Relaxed surfaces of InTe2Li2 (P-3m1)

Miller indices refer to the conventional cell with roughly a = 4.5 Å, c = 7.3 Å. A slab's termination, or an adsorbate's site, needn't be the most stable one. Unless it was free, the lattice is the bulk crystal's, which may come from another functional.

A (11-22) slab (6 In, 12 Li and 12 Te atoms), relaxed in r2SCAN:
30
Lattice="7.7932 0 0 0 8.7373 0 0 0 25.9453" pbc="T T F"
Te 2.721 1.081 7.134
Li 5.058 2.493 7.47
Li 2.542 3.585 8.585
In 4.15 8.027 8.719
Te 4.767 5.201 8.753
Te 6.452 0.881 9.165
Li 1.34 1.057 9.546
In 0.057 6.505 9.807
Li 6.243 3.265 10.653
Te 1.235 3.605 10.995
Te 2.744 8.102 11.227
Li 5.344 0.339 11.608
In 3.768 5.246 11.968
Li 2.677 1.821 12.472
Te 6.478 6.759 12.731
Te 5.211 2.606 13.214
Li 1.22 7.544 13.473
In 0.129 4.119 13.977
Li 6.346 0.289 14.337
Te 1.152 1.263 14.718
Te 2.662 5.759 14.95
Li 5.447 6.1 15.292
In 3.84 2.86 16.139
Li 2.556 8.307 16.399
Te 5.238 8.484 16.78
In 7.54 1.337 17.226
Te 6.923 4.164 17.192
Li 1.354 5.78 17.36
Li 6.632 6.872 18.475
Te 1.175 8.283 18.811

A (11-22) slab (6 In, 12 Li and 12 Te atoms), relaxed in r2SCAN with the first 12 atoms held:
30
Lattice="7.7932 0 0 0 8.7373 0 0 0 25.4462" pbc="T T F"
Li 1.299 1.278 10.562
In 0 6.42 11.027
Li 6.494 2.825 11.492
Te 1.299 3.685 12.008
Te 2.598 7.997 11.974
Li 5.195 0.12 12.491
In 3.897 5.262 12.955
Li 2.598 1.667 13.42
Te 5.195 2.527 13.937
Te 6.494 6.838 13.902
Li 1.299 7.698 14.419
In 0 4.103 14.884
In 7.724 0.384 7.137
Te 2.405 1.858 8.055
Te 0.78 6.162 8.26
Li 5.912 6.807 8.618
In 3.351 7.852 8.627
Li 4.896 2.314 8.979
Li 2.428 4.242 9.407
Te 6.525 0.427 10.155
Te 5.137 4.77 10.266
Li 6.629 0.316 15.593
Te 1.559 1.538 16.036
Te 2.202 5.664 16.138
Li 4.9 6.36 16.247
In 4.445 2.223 16.671
Li 2.524 8.045 17.411
Te 6.113 4.312 17.544
Li 0.972 3.701 17.693
Te 5.163 8.601 17.886

A (01-11) slab (5 In, 10 Li and 10 Te atoms), relaxed in r2SCAN:
25
Lattice="4.4994 0 0 -2.2497 8.4427 0 0 0 30.1522" pbc="T T F"
Li 2.25 4.666 7.341
Te 0 6.093 7.799
In 2.25 8.328 8.23
Te 2.25 2.198 8.608
Li 0 3.682 9.189
Li 0 6.501 10.515
Te 2.25 8.046 11.346
In 2.25 1.843 11.589
Te 0 4.028 11.97
Li 2.25 5.553 12.626
Li 2.25 8.323 14.111
Te 2.25 1.374 14.757
In 0 3.597 15.076
Te 2.25 5.82 15.396
Li 0 7.314 16.041
Li 2.25 1.641 17.526
Te 0 3.166 18.182
In 2.25 5.351 18.563
Te 0 7.591 18.807
Li 0 0.693 19.637
Li 0 3.512 20.963
Te 2.25 4.996 21.544
In 0 7.309 21.922
Te 0 1.101 22.353
Li 2.25 2.528 22.811

A (20-21) slab (12 In, 24 Li and 24 Te atoms), relaxed in r2SCAN with the first 22 atoms held:
60
Lattice="8.9988 0 0 2.2497 15.4778 0 0 0 25.6533" pbc="T T F"
Li 2.25 1.116 10.941
Li 6.749 1.116 10.941
Te 4.499 7.72 11.317
Te 8.999 7.72 11.317
In 2.25 13.516 11.483
In 6.749 13.516 11.483
Te 2.25 3.834 11.648
Te 6.749 3.834 11.648
Li 4.499 10.438 12.024
Li 8.999 10.438 12.024
Li 2.25 8.364 12.827
Li 6.749 8.364 12.827
Te 4.499 14.969 13.203
Te 8.999 14.969 13.203
In 4.499 5.286 13.368
In 8.999 5.286 13.368
Te 2.25 11.082 13.534
Te 6.749 11.082 13.534
Li 2.25 2.209 13.91
Li 6.749 2.209 13.91
Li 4.499 0.135 14.712
Li 8.999 0.135 14.712
Te 2.209 9.01 7.331
Te 6.6 8.323 7.377
In 6.767 5.476 7.618
Te 4.183 4.672 7.687
In 8.951 14.422 7.686
In 4.567 14.488 7.713
Te 9.287 4.642 7.797
Li 4.483 10.423 7.753
Li 9.223 7.464 8.38
In 4.039 7.364 8.526
Te 8.994 0.206 9.501
Te 4.512 0.321 9.549
Li 1.715 9.863 9.835
Te 4.529 12.147 9.929
Li 8.957 2.84 10.002
Li 6.807 8.803 10.041
Te 9.073 12.21 9.981
Li 4.493 3.273 10.119
Li 9.207 5.282 10.441
In 9.057 12.17 15.022
Te 2.121 6.986 15.329
Te 6.55 6.991 15.308
Te 4.681 2.715 15.723
Te 9.156 2.694 15.766
Li 2.179 9.755 16.147
Li 6.399 9.876 16.087
Li 8.811 7.927 16.314
Li 4.337 7.797 16.543
Li 7.002 1.269 16.799
Li 2.485 1.371 16.902
Te 10.508 14.09 16.922
In 2.311 4.621 17.234
In 6.823 4.619 17.221
In 3.996 12.808 17.168
Te 8.769 10.433 17.287
Te 6.101 14.521 17.371
Te 4.269 10.224 17.858
Li 8.208 12.908 18.107

A (01-12) slab (12 In, 24 Li and 24 Te atoms), relaxed in r2SCAN:
60
Lattice="8.9988 0 0 0 10.8088 0 0 0 30.5404" pbc="T T F"
In 0 10.261 6.802
Li 0 6.626 7.242
Li 4.499 6.982 7.506
Te 2.15 8.163 7.463
Te 6.849 8.163 7.463
Te 0 4.47 9.111
Te 4.499 4.863 9.593
Li 2.029 6.547 9.622
Li 6.97 6.547 9.622
Li 2.348 9.665 9.68
Li 6.651 9.665 9.68
Te 0 0.637 10.233
Te 4.499 0.83 10.185
In 2.221 2.832 10.25
In 6.777 2.832 10.25
Te 2.35 7.952 12.034
Te 6.649 7.952 12.034
Li 0 9.477 12.23
Li 4.499 9.65 12.249
In 4.499 5.859 12.486
In 0 5.733 12.608
Li 0 1.774 12.795
Li 4.499 1.782 12.84
Te 2.297 3.396 13.077
Te 6.702 3.396 13.077
Te 0 10.601 14.747
Te 4.499 10.663 14.889
Li 2.219 1.366 14.985
Li 6.78 1.366 14.985
In 2.26 8.428 15.27
In 6.739 8.428 15.27
Li 2.219 4.683 15.555
Li 6.78 4.683 15.555
Te 4.499 6.194 15.651
Te 0 6.256 15.793
Te 2.297 2.652 17.463
Te 6.702 2.652 17.463
Li 0 4.274 17.745
Li 4.499 4.266 17.7
In 0 0.315 17.932
In 4.499 0.189 18.055
Li 4.499 7.207 18.291
Li 0 7.38 18.31
Te 2.35 8.905 18.506
Te 6.649 8.905 18.506
In 2.221 3.217 20.29
In 6.777 3.217 20.29
Te 0 5.412 20.307
Te 4.499 5.218 20.355
Te 4.499 1.185 20.948
Li 2.348 7.192 20.86
Li 6.651 7.192 20.86
Li 2.029 10.31 20.918
Li 6.97 10.31 20.918
Te 0 1.578 21.43
Li 4.499 9.875 23.034
Te 2.15 8.694 23.077
Te 6.849 8.694 23.077
Li 0 10.231 23.298
In 0 6.596 23.739
